Relaxed surfaces of ZnNTi3 (Pm-3m)

Miller indices refer to the conventional cell with roughly a = 4.1 Å. A slab's termination, or an adsorbate's site, needn't be the most stable one. Unless it was free, the lattice is the bulk crystal's, which may come from another functional.

A (310) slab (8 N, 24 Ti and 8 Zn atoms), relaxed in r2SCAN with the first 20 atoms held:
40
Lattice="4.086 0 0 0 12.921 0 0 0 25.6828" pbc="T T F"
Ti 2.043 3.23 10.58
Ti 2.043 9.691 10.58
Zn 0 1.292 11.226
Ti 0 7.753 11.226
N 2.043 7.753 11.226
Ti 2.043 5.814 11.872
Ti 2.043 12.275 11.872
Ti 0 3.876 12.518
N 2.043 3.876 12.518
Zn 0 10.337 12.518
Ti 2.043 1.938 13.164
Ti 2.043 8.399 13.164
Ti 0 0 13.81
N 2.043 0 13.81
Zn 0 6.46 13.81
Ti 2.043 4.522 14.457
Ti 2.043 10.983 14.457
Zn 0 2.584 15.103
Ti 0 9.045 15.103
N 2.043 9.045 15.103
Zn 0 12.826 7.597
Ti 2.043 10.909 8.096
N 2.043 2.553 8.679
Ti 0 2.706 8.656
Zn 0 9.072 8.863
Ti 2.043 0.631 9.131
Ti 2.043 7.034 9.357
Ti 0 11.576 9.932
N 2.043 11.657 9.963
Zn 0 5.183 10.07
Ti 2.043 7.032 15.687
Ti 2.043 0.629 15.779
Ti 0 5.107 16.275
N 2.043 5.213 16.54
Zn 0 11.613 16.466
Ti 2.043 3.209 16.896
Ti 2.043 9.755 16.929
Ti 0 1.318 17.494
N 2.043 1.429 17.837
Ti 2.043 12.488 18.233
